Relaxed structures: Fm-3m Cu(111) on P4/mmm BaNb7O9(001)

10 cells of Cu(111) on 3 of BaNb7O9(001), with [1-21] along [100]; the film is strained by −0.4% and −4.1% in the plane and +1.5% along its normal. The learned potential PET-MAD placed the film on the substrate, for up to three pairs of terminations. DFT then relaxed up to 6 Å on each side of the interface, with the rest of the substrate held and the rest of the film rigid, and the same atoms of each slab alone.

The interface (Ba3Cu60Nb21O27), relaxed in r2SCAN+rVV10:
111
Lattice="4.1912 0 0 0 12.5736 0 0 0 38.4" pbc="T T F"
O 2.09 2.096 7.632
O 2.09 6.287 7.632
O 2.09 10.478 7.632
Ba 0.002 0.002 7.738
Ba 0.002 4.193 7.738
Ba 0.002 8.384 7.738
O 2.094 0 9.568
O 0 2.099 9.568
O 2.094 4.191 9.568
O 0 6.29 9.568
O 2.094 8.383 9.568
O 0 10.481 9.568
Nb 2.096 2.097 9.679
Nb 2.096 6.288 9.679
Nb 2.096 10.479 9.679
Nb 4.191 2.093 11.674
Nb 2.098 4.189 11.675
Nb 4.191 6.285 11.674
Nb 2.098 8.381 11.675
Nb 4.191 10.476 11.674
Nb 2.098 12.572 11.675
O 0 4.19 11.76
O 0 8.381 11.76
O 0 12.572 11.76
O 0.001 2.092 13.793
Nb 2.096 2.092 13.815
O 2.097 4.19 13.784
O 0.001 6.287 13.793
Nb 2.096 6.287 13.815
O 2.097 8.381 13.792
O 0.001 10.476 13.791
Nb 2.097 10.477 13.813
O 2.097 12.572 13.793
O 0.001 4.19 15.838
O 0.001 8.381 15.841
O 0.001 12.572 15.841
Nb 2.097 0.006 15.943
Nb 2.097 4.192 15.929
Nb 2.097 8.375 15.942
Nb 0.001 2.094 15.951
Nb 0.002 6.287 15.951
Nb 0.003 10.477 15.951
O 2.095 4.189 17.942
O 2.095 -0.001 17.968
O 0.001 2.076 17.967
Nb 2.096 2.1 17.997
O 0.001 6.302 17.967
Nb 2.096 6.28 17.996
O 2.095 8.379 17.966
O 0 10.477 17.961
Nb 2.096 10.476 18.002
Cu 0.015 1.672 20.419
Cu 0.015 6.671 20.416
Cu 2.105 0.388 20.47
Cu 2.105 7.954 20.477
Cu 0.017 9.216 20.527
Cu 0.017 11.699 20.524
Cu 2.11 2.905 20.607
Cu 0.017 4.171 20.565
Cu 2.109 5.436 20.604
Cu 2.114 10.458 20.638
Cu 3.552 0.403 22.553
Cu 1.445 1.641 22.597
Cu 3.567 2.909 22.613
Cu 1.465 4.171 22.646
Cu 3.567 5.433 22.611
Cu 1.445 6.7 22.597
Cu 3.552 7.939 22.556
Cu 1.456 9.187 22.627
Cu 3.567 10.458 22.639
Cu 1.455 11.729 22.625
Cu 0.842 0.401 24.691
Cu 2.942 1.651 24.669
Cu 0.85 2.908 24.695
Cu 2.951 4.171 24.694
Cu 0.85 5.434 24.695
Cu 2.942 6.69 24.669
Cu 0.842 7.94 24.691
Cu 2.946 9.194 24.684
Cu 0.853 10.458 24.698
Cu 2.946 11.722 24.683
Cu 2.291 0.398 26.779
Cu 0.196 1.656 26.779
Cu 2.291 2.913 26.779
Cu 0.196 4.171 26.779
Cu 2.291 5.428 26.779
Cu 0.196 6.685 26.779
Cu 2.291 7.943 26.779
Cu 0.196 9.2 26.779
Cu 2.291 10.457 26.779
Cu 0.196 11.715 26.779
Cu 3.714 0.393 28.835
Cu 1.618 1.65 28.835
Cu 3.714 2.908 28.835
Cu 1.618 4.165 28.835
Cu 3.714 5.423 28.835
Cu 1.618 6.68 28.835
Cu 3.714 7.937 28.835
Cu 1.618 9.194 28.835
Cu 3.714 10.452 28.835
Cu 1.618 11.709 28.835
Cu 0.949 0.393 30.894
Cu 3.045 1.65 30.894
Cu 0.949 2.908 30.894
Cu 3.045 4.165 30.894
Cu 0.949 5.422 30.894
Cu 3.045 6.68 30.894
Cu 0.949 7.937 30.894
Cu 3.045 9.194 30.894
Cu 0.949 10.452 30.894
Cu 3.045 11.709 30.894

The strained slab of Fm-3m Cu(111) alone (Cu60), relaxed in r2SCAN+rVV10:
60
Lattice="4.1912 0 0 0 12.5736 0 0 0 24" pbc="T T F"
Cu 2.09 0.398 6.789
Cu 4.186 1.655 6.788
Cu 2.09 2.913 6.788
Cu 4.186 4.17 6.788
Cu 2.09 5.427 6.788
Cu 4.186 6.685 6.788
Cu 2.09 7.942 6.789
Cu 4.186 9.199 6.788
Cu 2.09 10.457 6.788
Cu 4.186 11.714 6.788
Cu 3.549 0.398 8.861
Cu 1.453 1.655 8.862
Cu 3.549 2.912 8.861
Cu 1.453 4.17 8.862
Cu 3.549 5.427 8.861
Cu 1.453 6.684 8.862
Cu 3.549 7.942 8.861
Cu 1.453 9.199 8.862
Cu 3.549 10.457 8.861
Cu 1.453 11.714 8.862
Cu 0.834 0.398 10.942
Cu 2.93 1.655 10.942
Cu 0.834 2.912 10.942
Cu 2.93 4.17 10.941
Cu 0.834 5.427 10.942
Cu 2.93 6.684 10.941
Cu 0.834 7.942 10.942
Cu 2.93 9.199 10.941
Cu 0.834 10.457 10.942
Cu 2.93 11.714 10.941
Cu 2.272 0.398 13.032
Cu 0.177 1.655 13.032
Cu 2.272 2.912 13.032
Cu 0.177 4.17 13.032
Cu 2.272 5.427 13.032
Cu 0.177 6.684 13.032
Cu 2.272 7.942 13.032
Cu 0.177 9.199 13.032
Cu 2.272 10.457 13.032
Cu 0.177 11.714 13.032
Cu 3.695 0.392 15.088
Cu 1.599 1.649 15.088
Cu 3.695 2.907 15.088
Cu 1.599 4.164 15.088
Cu 3.695 5.422 15.088
Cu 1.599 6.679 15.088
Cu 3.695 7.936 15.088
Cu 1.599 9.194 15.088
Cu 3.695 10.451 15.088
Cu 1.599 11.708 15.088
Cu 0.93 0.392 17.147
Cu 3.026 1.649 17.147
Cu 0.93 2.907 17.147
Cu 3.026 4.164 17.147
Cu 0.93 5.421 17.147
Cu 3.026 6.679 17.147
Cu 0.93 7.936 17.147
Cu 3.026 9.194 17.147
Cu 0.93 10.451 17.147
Cu 3.026 11.708 17.147

The interface (Ba3Cu60Nb21O27), relaxed in r2SCAN+rVV10:
111
Lattice="4.1912 0 0 0 12.5736 0 0 0 38.4" pbc="T T F"
O 2.085 0.005 7.272
O 4.185 2.095 7.274
O 2.085 4.196 7.272
O 4.185 6.286 7.274
O 2.085 8.387 7.272
O 4.185 10.477 7.274
Nb 2.094 2.106 7.403
Nb 2.094 6.297 7.403
Nb 2.094 10.488 7.403
Nb 4.185 2.099 9.303
Nb 2.093 4.183 9.304
Nb 4.185 6.29 9.303
Nb 2.093 8.374 9.304
Nb 4.185 10.481 9.303
Nb 2.093 12.566 9.304
O 4.188 0.003 9.469
O 4.188 4.194 9.469
O 4.188 8.386 9.469
O 2.086 0.005 11.492
Nb 2.093 2.099 11.526
O 4.187 2.096 11.493
O 2.086 4.196 11.492
Nb 2.093 6.29 11.526
O 4.187 6.287 11.493
O 2.086 8.387 11.492
Nb 2.093 10.481 11.526
O 4.187 10.478 11.493
Nb 2.089 -0.001 13.6
O 4.185 0.002 13.568
Nb 4.19 2.098 13.621
Nb 2.089 4.189 13.599
O 4.185 4.193 13.568
Nb 0 6.289 13.62
Nb 2.09 8.383 13.599
O 4.185 8.385 13.568
Nb 4.19 10.48 13.621
O 2.091 0.003 15.704
Nb 2.089 2.098 15.671
O 4.184 2.095 15.709
O 2.091 4.194 15.701
Nb 2.09 6.289 15.668
O 4.185 6.287 15.707
O 2.091 8.385 15.701
Nb 2.089 10.48 15.671
O 4.184 10.48 15.709
O 2.083 2.109 17.625
O 2.086 6.296 17.621
O 2.083 10.48 17.624
Ba 4.189 -0.001 17.776
Ba 4.186 4.192 17.773
Ba 4.185 8.379 17.773
Cu 2.061 2.475 20.814
Cu 2.061 10.022 20.819
Cu 4.154 1.219 20.928
Cu 2.06 4.989 20.865
Cu 4.153 6.249 20.903
Cu 2.06 7.507 20.86
Cu 4.154 11.278 20.926
Cu 2.061 12.535 20.891
Cu 4.153 3.733 20.951
Cu 4.153 8.764 20.953
Cu 1.433 1.224 22.962
Cu 3.517 2.473 22.985
Cu 1.437 3.729 22.96
Cu 3.521 4.996 22.986
Cu 1.431 6.248 22.96
Cu 3.52 7.5 22.986
Cu 1.437 8.766 22.96
Cu 3.517 10.023 22.985
Cu 1.433 11.272 22.962
Cu 3.522 12.535 22.991
Cu 0.819 2.476 25.048
Cu 0.82 4.99 25.046
Cu 0.82 7.505 25.046
Cu 0.819 10.019 25.048
Cu 0.821 12.534 25.047
Cu 2.912 1.219 25.06
Cu 2.913 3.733 25.057
Cu 2.912 6.248 25.06
Cu 2.913 8.762 25.057
Cu 2.912 11.277 25.06
Cu 0.16 1.218 27.145
Cu 2.256 2.475 27.145
Cu 0.16 3.733 27.145
Cu 2.256 4.99 27.145
Cu 0.16 6.247 27.145
Cu 2.256 7.505 27.145
Cu 0.16 8.762 27.145
Cu 2.256 10.02 27.145
Cu 0.16 11.277 27.145
Cu 2.256 12.534 27.145
Cu 1.582 1.212 29.201
Cu 3.678 2.47 29.201
Cu 1.582 3.727 29.201
Cu 3.678 4.984 29.201
Cu 1.582 6.242 29.201
Cu 3.678 7.499 29.201
Cu 1.582 8.757 29.201
Cu 3.678 10.014 29.201
Cu 1.582 11.271 29.201
Cu 3.678 12.529 29.201
Cu 3.009 1.212 31.26
Cu 0.913 2.47 31.26
Cu 3.009 3.727 31.26
Cu 0.913 4.984 31.26
Cu 3.009 6.242 31.26
Cu 0.913 7.499 31.26
Cu 3.009 8.756 31.26
Cu 0.913 10.014 31.26
Cu 3.009 11.271 31.26
Cu 0.913 12.528 31.26
